Relaxed surfaces of Ba3Au4Sn4 (Immm)

Miller indices refer to the conventional cell with roughly a = 4.8 Å, b = 4.8 Å, c = 28.8 Å. A slab's termination, or an adsorbate's site, needn't be the most stable one. Unless it was free, the lattice is the bulk crystal's, which may come from another functional.

A (103) slab (12 Au, 9 Ba and 12 Sn atoms), relaxed in r2SCAN:
33
Lattice="4.7835 0 0 -2.3918 15.7772 0 0 0 29.0741" pbc="T T F"
Ba 2.392 1.841 8.085
Au 0 14.036 9.104
Sn 2.392 15.156 9.062
Sn 0 4.312 9.208
Au 2.392 5.454 10.105
Ba 2.392 11.588 10.318
Au 0 1.685 10.648
Sn 2.392 8.049 10.805
Sn 2.392 3.026 11.378
Au 0 9.109 11.642
Ba 0 15.125 12.172
Ba 0 5.685 12.661
Au 0 11.618 12.993
Sn 0 1.908 13.498
Sn 2.392 12.753 13.645
Au 2.392 3.302 14.168
Ba 2.392 9.251 14.537
Au 2.392 15.199 14.906
Sn 2.392 5.748 15.429
Sn 2.392 0.816 15.576
Au 0 6.883 16.081
Ba 0 12.816 16.413
Ba 0 3.376 16.902
Au 0 9.393 17.432
Sn 2.392 15.475 17.696
Sn 2.392 10.452 18.27
Au 2.392 1.039 18.426
Ba 2.392 6.913 18.756
Au 2.392 13.047 18.969
Sn 0 14.189 19.866
Sn 2.392 3.345 20.013
Au 0 4.465 19.97
Ba 0 0.883 20.99

A (105) slab (12 Au, 9 Ba and 12 Sn atoms), relaxed in r2SCAN:
33
Lattice="4.7835 0 0 -2.3918 18.4513 0 0 0 26.5622" pbc="T T F"
Au 2.396 0.007 8.708
Ba 0.001 12.23 8.742
Sn -0.001 15.752 8.726
Au 0.002 8.699 9.109
Sn 2.396 2.61 9.416
Sn 2.394 9.712 9.496
Ba 2.393 6.091 9.678
Sn 2.391 14.626 10.264
Au 0.003 3.405 10.457
Ba 2.395 18.304 10.765
Au 2.393 11.914 11.233
Au 0 15.634 11.655
Au 0 5.589 12.288
Ba 0 9.256 12.399
Sn 0.001 12.941 12.423
Sn 2.391 6.587 13.137
Ba 2.392 2.949 13.281
Sn 0.001 17.763 13.425
Sn 2.391 11.409 14.14
Ba 2.392 15.094 14.163
Au 0 0.31 14.274
Au 2.392 8.715 14.907
Au -0.001 12.436 15.33
Ba -0.003 6.046 15.797
Au -0.003 2.494 16.105
Sn 0 9.724 16.298
Ba -0.002 18.259 16.884
Sn 2.388 3.289 17.147
Sn -0.002 14.638 17.066
Au 2.39 15.651 17.453
Sn 2.393 8.598 17.836
Ba 2.391 12.12 17.82
Au 2.388 5.892 17.854

A (101) slab (24 Au, 18 Ba and 24 Sn atoms), relaxed in r2SCAN:
66
Lattice="9.5671 0 0 -2.3918 14.2533 0 0 0 29.9473" pbc="T T F"
Ba 7.172 14.101 8.285
Ba 2.408 4.421 8.709
Ba 7.161 4.453 8.719
Sn 0.025 7.146 9.01
Sn 4.757 7.156 8.995
Au 7.172 8.386 9.545
Au 2.392 8.534 9.51
Sn 2.39 11.229 9.63
Sn 7.177 11.056 9.66
Au -0.019 12.442 10.114
Au 4.803 12.442 10.118
Sn 4.784 2.35 10.332
Au 2.38 1.079 10.42
Au 7.19 1.088 10.421
Sn 0.002 2.449 10.463
Au 0.017 5.129 11.187
Au 4.77 5.073 11.165
Sn 7.164 6.521 11.536
Sn 2.406 6.591 11.475
Ba -0.008 9.435 11.97
Ba 4.792 9.44 11.969
Ba 2.392 13.525 12.457
Ba 7.179 13.465 12.579
Ba 2.401 3.24 13.225
Ba 7.169 3.223 13.234
Sn 0.002 6.147 13.865
Sn 4.778 6.135 13.851
Au 2.395 7.692 14.07
Au 7.169 7.695 14.087
Sn 2.39 10.411 14.543
Sn 7.176 10.398 14.599
Au -0.001 11.663 14.768
Au 4.784 11.663 14.768
Au 2.393 0.182 15.179
Au 7.175 0.182 15.179
Sn 4.783 1.447 15.349
Sn 0.002 1.434 15.404
Au -0.003 4.153 15.878
Au 4.79 4.15 15.861
Sn 2.39 5.698 16.082
Sn 7.181 5.71 16.097
Ba -0.009 8.605 16.722
Ba 4.79 8.622 16.713
Ba 2.388 12.633 17.369
Ba 7.176 12.573 17.491
Ba 2.399 2.41 17.977
Ba 7.167 2.405 17.978
Sn 4.794 5.324 18.412
Sn -0.014 5.254 18.472
Au 2.375 6.716 18.76
Au 7.189 6.773 18.782
Sn 2.39 9.396 19.484
Au 0.012 10.766 19.527
Au 4.769 10.757 19.526
Sn 7.174 9.495 19.615
Au 0.019 13.656 19.833
Au 4.764 13.656 19.829
Sn 0.001 0.616 20.318
Sn 4.782 0.789 20.287
Au 0 3.311 20.437
Au 4.787 3.459 20.402
Sn 2.367 4.699 20.937
Sn 7.202 4.689 20.952
Ba -0.016 7.424 21.238
Ba 4.798 7.392 21.229
Ba 2.395 11.997 21.662
